Relaxed structures from a DFT study of interstitial C at the Σ3 (112)[1-10] symmetric tilt grain boundary in L12 Al3Sc

They can include metastable forms and reference structures, such as a clean host or a free molecule. Learned potentials proposed many of the starting structures, and made any amorphous part.

A bicrystal and its third vector (Al180CSc60), relaxed in r2SCAN:
241
Lattice="11.5587 7.0782 -0.0022 -11.5587 7.0782 0.0064 -0.0096 0.0076 25.5952" pbc="T T T"
Sc 0.001 2.245 0.127
Sc 0.003 9.324 0.122
Al -7.165 4.609 0.357
Al -4.393 4.612 0.358
Al 4.394 4.611 0.353
Al 7.166 4.611 0.355
Al -1.481 4.698 0.417
Al 1.482 4.699 0.413
Al -1.48 11.777 0.425
Al 1.485 11.776 0.417
Sc -2.955 2.212 0.862
Sc 2.958 2.211 0.855
Al -5.776 9.196 0.871
Al 5.78 9.195 0.867
Sc -2.953 9.289 0.863
Sc 2.958 9.287 0.857
Al -10.167 7.023 1.828
Al -1.386 7.022 1.827
Al 1.389 7.022 1.823
Al 10.173 7.023 1.828
Al -7.181 6.942 1.861
Al -4.373 6.943 1.863
Al 4.376 6.942 1.859
Al 7.185 6.942 1.86
Al -2.898 4.571 2.746
Al 2.9 4.568 2.742
Al 2.902 11.647 2.744
Sc -5.778 4.561 2.777
Sc 0.001 4.614 2.776
Sc 5.78 4.56 2.773
Al -2.898 11.647 2.751
Sc 0.002 11.692 2.778
Al -1.424 2.221 3.413
Al 1.426 2.22 3.407
Al -1.424 9.299 3.416
Al 1.425 9.297 3.407
Al -7.223 9.279 3.474
Al -4.334 9.279 3.473
Al 4.337 9.277 3.466
Al 7.225 9.279 3.468
Al 0.002 6.98 4.349
Sc 2.885 6.963 4.35
Sc -8.672 6.965 4.354
Al -5.777 6.96 4.355
Sc -2.882 6.964 4.355
Al 5.78 6.959 4.35
Sc 8.677 6.964 4.352
Al 0.003 14.06 4.351
Al -7.223 4.609 5.227
Al -4.329 4.607 5.227
Al -1.444 4.619 5.222
Al 1.448 4.619 5.218
Al 4.335 4.608 5.223
Al 7.227 4.608 5.223
Al -1.443 11.699 5.226
Al 1.447 11.699 5.219
Al 2.885 2.249 5.985
Al -2.879 2.251 5.985
Sc 0.003 2.257 5.975
Sc -5.776 9.313 6.002
Al -2.879 9.329 5.987
Sc 0.001 9.335 5.971
Al 2.884 9.327 5.979
Sc 5.781 9.312 5.992
Al -7.228 6.949 6.855
Al -4.325 6.949 6.856
Al 4.328 6.948 6.851
Al 7.233 6.949 6.853
Al -10.114 6.965 6.869
Al -1.439 6.962 6.867
Al 1.442 6.962 6.862
Al 10.123 6.966 6.866
Al -5.776 4.588 7.745
Al 0.001 4.616 7.745
Al 5.781 4.589 7.745
Al 0.003 11.696 7.744
Sc -2.89 4.604 7.764
Sc 2.894 4.604 7.758
Sc -2.887 11.684 7.761
Sc 2.895 11.681 7.754
Al -1.43 2.243 8.475
Al 1.436 2.246 8.478
Al -7.223 9.294 8.469
Al -4.323 9.293 8.468
Al -1.43 9.318 8.476
Al 1.435 9.317 8.466
Al 4.329 9.292 8.459
Al 7.229 9.293 8.456
Sc -5.772 6.943 9.333
Sc 5.782 6.948 9.328
Al -2.895 6.947 9.387
Al 2.901 6.946 9.371
Al -8.648 6.952 9.367
Sc 0.004 6.982 9.396
Al 8.66 6.955 9.369
Sc 0.008 14.068 9.417
Al -1.482 4.686 10.385
Al 1.499 4.693 10.387
Al -1.496 11.773 10.367
Al 1.495 11.762 10.359
Al -7.203 4.655 10.474
Al -4.352 4.663 10.482
Al 4.364 4.655 10.456
Al 7.206 4.66 10.476
Sc -2.899 2.269 10.832
Sc 2.892 2.262 10.842
Sc 2.884 9.343 10.837
Sc -2.876 9.351 10.847
Al -5.764 9.319 10.878
Al 5.776 9.326 10.877
Al 0 9.421 10.936
Al -0.008 2.365 10.969
Al -9.971 6.981 11.898
Al -7.196 6.973 11.903
Al -4.337 6.984 11.91
Al -1.551 7.011 11.922
Al 1.546 7.027 11.91
Al 4.371 7.005 11.89
Al 7.212 6.989 11.904
Al 9.988 7.031 11.904
Sc -0.01 11.909 12.91
Sc 0.048 4.773 13.029
Al -7.127 9.541 13.125
Al 7.153 9.55 13.147
Al 4.386 9.551 13.147
Al 1.491 2.326 13.203
Al -1.548 2.366 13.214
Al -1.479 9.437 13.221
Al -4.387 9.542 13.15
Al 1.473 9.48 13.202
Sc 3.017 4.903 13.581
Sc -2.961 4.862 13.676
Al -5.784 4.967 13.668
Al 5.827 4.988 13.663
Sc -2.947 11.936 13.661
Sc 2.954 11.941 13.653
C 1.475 3.742 14.593
Al -10.197 7.101 14.619
Al 10.151 7.119 14.619
Al -7.217 7.236 14.644
Al 1.399 7.213 14.618
Al -1.373 7.117 14.651
Al -4.389 7.226 14.662
Al 4.397 7.237 14.66
Al 7.191 7.228 14.663
Al 2.89 2.572 15.518
Al -2.911 9.602 15.549
Al 2.884 9.601 15.538
Al -2.937 2.522 15.553
Sc -0.047 2.453 15.585
Sc -5.794 9.623 15.57
Sc -0.017 9.57 15.576
Sc 5.76 9.616 15.573
Al 1.37 4.91 16.192
Al -1.442 11.947 16.229
Al 1.416 11.946 16.218
Al -7.244 4.901 16.269
Al -4.364 4.898 16.274
Al -1.501 4.87 16.26
Al 4.362 4.911 16.281
Al 7.221 4.896 16.276
Sc -8.706 7.228 17.139
Al -5.814 7.225 17.148
Al -0.032 7.19 17.127
Sc 2.873 7.204 17.139
Al -0.019 0.094 17.164
Sc -2.916 7.219 17.162
Al 5.775 7.217 17.156
Sc 8.668 7.213 17.158
Al -1.48 2.472 18.047
Al 1.418 2.463 18.047
Al 1.429 9.55 18.014
Al -7.249 9.585 18.033
Al -4.354 9.57 18.034
Al -1.47 9.556 18.027
Al 4.315 9.566 18.023
Al 7.202 9.567 18.031
Sc -0.023 4.832 18.767
Al 2.873 4.823 18.762
Sc -5.804 4.867 18.797
Al -2.911 4.85 18.794
Sc 5.769 4.861 18.805
Al -2.897 11.922 18.795
Sc -0.016 11.909 18.78
Al 2.863 11.925 18.781
Al 1.425 7.194 19.647
Al -10.136 7.206 19.672
Al -7.254 7.225 19.656
Al -4.353 7.228 19.665
Al -1.464 7.208 19.668
Al 4.31 7.219 19.651
Al 7.216 7.224 19.66
Al 10.099 7.206 19.672
Al -0.021 9.554 20.537
Al 5.756 9.583 20.546
Sc -2.915 2.49 20.571
Al -0.021 2.478 20.55
Sc 2.875 2.488 20.561
Al -5.794 9.583 20.557
Sc -2.912 9.567 20.57
Sc 2.869 9.559 20.553
Al -7.251 4.876 21.264
Al -4.354 4.878 21.268
Al -1.455 4.854 21.275
Al 1.415 4.851 21.267
Al 4.312 4.877 21.266
Al 7.213 4.876 21.27
Al -1.451 11.929 21.283
Al 1.415 11.927 21.273
Sc -5.8 7.224 22.139
Sc 5.761 7.224 22.132
Sc -0.019 0.113 22.203
Al -8.677 7.215 22.185
Al -2.922 7.217 22.184
Sc -0.017 7.191 22.189
Al 2.884 7.214 22.173
Al 8.638 7.217 22.182
Al -1.513 2.399 23.175
Al 1.473 2.399 23.169
Al -1.515 9.474 23.176
Al 1.475 9.475 23.161
Al -7.219 9.51 23.288
Al -4.379 9.511 23.285
Al 4.338 9.509 23.273
Al 7.178 9.511 23.279
Sc -2.905 4.818 23.646
Sc 2.863 4.817 23.641
Sc 2.864 11.893 23.642
Al -5.8 4.848 23.685
Al -0.02 4.751 23.737
Al 5.76 4.849 23.683
Al -0.018 11.825 23.741
Sc -2.901 11.896 23.652
Al -10.017 7.138 24.71
Al -1.578 7.138 24.709
Al 1.54 7.139 24.699
Al 9.98 7.138 24.707
Al -7.226 7.182 24.71
Al -4.367 7.184 24.71
Al 4.329 7.183 24.703
Al 7.19 7.185 24.706

A bicrystal and its third vector (Al90CSc30), relaxed in r2SCAN:
121
Lattice="11.5587 0 -0.01 0 7.0782 0.0039 -0.0222 0.0141 25.6209" pbc="T T T"
Sc 11.557 2.246 0.119
Al 4.388 4.613 0.357
Al 7.162 4.615 0.36
Al 1.48 4.699 0.417
Al 10.075 4.699 0.42
Al 5.778 2.125 0.873
Sc 2.956 2.212 0.856
Sc 8.601 2.214 0.862
Al 1.387 7.025 1.826
Al 10.168 7.025 1.831
Al 4.373 6.945 1.86
Al 7.183 6.946 1.864
Al 2.897 4.577 2.745
Al 8.657 4.577 2.749
Sc -0.003 4.618 2.782
Sc 5.777 4.566 2.777
Al 1.421 2.223 3.408
Al 10.131 2.225 3.415
Al 4.333 2.204 3.47
Al 7.222 2.206 3.471
Al -0.001 6.986 4.357
Sc 2.882 6.971 4.356
Al 5.777 6.965 4.356
Sc 8.674 6.97 4.359
Al 1.445 4.627 5.225
Al 4.333 4.615 5.229
Al 7.226 4.612 5.229
Al 10.112 4.626 5.227
Sc 5.779 2.24 5.998
Sc 0 2.263 5.981
Al 2.882 2.254 5.99
Al 8.677 2.256 5.989
Al 1.441 6.97 6.873
Al 4.326 6.954 6.857
Al 7.23 6.954 6.859
Al 10.121 6.97 6.875
Al 5.779 4.594 7.748
Al -0.001 4.626 7.758
Sc 2.891 4.608 7.761
Sc 8.67 4.609 7.766
Al 4.329 2.221 8.467
Al 7.229 2.22 8.464
Al 10.126 2.248 8.482
Al 1.433 2.25 8.485
Sc 5.784 6.951 9.334
Sc 0.006 6.999 9.422
Al 2.905 6.951 9.369
Al 8.662 6.953 9.387
Al 1.494 4.688 10.392
Al 10.071 4.692 10.391
Al 4.355 4.654 10.456
Al 7.209 4.668 10.483
Sc 2.886 2.259 10.85
Sc 8.66 2.271 10.84
Al 5.783 2.248 10.879
Al 11.543 2.368 10.967
Al 1.57 6.981 11.914
Al 4.374 6.992 11.897
Al 7.219 6.988 11.919
Al 9.991 7.014 11.934
Sc 0.032 4.781 13.043
Al 4.415 2.46 13.13
Al 10.005 2.349 13.23
Al 1.475 2.352 13.208
Al 7.153 2.469 13.155
Sc 3.016 4.89 13.583
Sc 8.6 4.856 13.688
Al 5.818 4.991 13.688
Al 1.369 0.102 14.621
C 1.454 3.763 14.605
Al 10.164 0.023 14.661
Al 4.358 0.173 14.656
Al 7.171 0.163 14.677
Al 2.861 2.58 15.524
Al 8.597 2.535 15.571
Sc 11.481 2.486 15.594
Sc 5.732 2.562 15.58
Al 1.346 4.921 16.21
Al 4.329 4.93 16.297
Al 7.183 4.916 16.296
Al 10.029 4.882 16.289
Al 11.497 0.109 17.149
Sc 2.832 0.16 17.14
Al 5.729 0.165 17.166
Sc 8.627 0.159 17.182
Al 4.279 2.524 18.043
Al 1.39 2.474 18.06
Al 7.17 2.509 18.055
Al 10.041 2.49 18.066
Al 2.844 4.842 18.783
Sc 11.508 4.84 18.783
Sc 5.733 4.882 18.824
Al 8.622 4.866 18.818
Al 1.396 0.127 19.669
Al 10.064 0.142 19.69
Al 4.277 0.157 19.667
Al 7.179 0.165 19.685
Sc 2.841 2.495 20.576
Al 5.73 2.517 20.57
Sc 8.613 2.505 20.595
Al 11.504 2.489 20.558
Al 1.385 4.86 21.294
Al 4.279 4.89 21.288
Al 7.177 4.89 21.297
Al 10.075 4.866 21.303
Al 2.853 0.147 22.198
Sc 11.512 0.126 22.206
Sc 5.73 0.16 22.157
Al 8.607 0.152 22.206
Al 1.441 2.412 23.188
Al 10.015 2.411 23.201
Al 4.308 2.445 23.296
Al 7.147 2.447 23.3
Sc 2.833 4.828 23.668
Sc 8.625 4.832 23.675
Al 5.729 4.863 23.71
Al 11.509 4.765 23.756
Al 1.513 0.075 24.726
Al 4.3 0.118 24.729
Al 7.161 0.123 24.732
Al 9.95 0.074 24.733
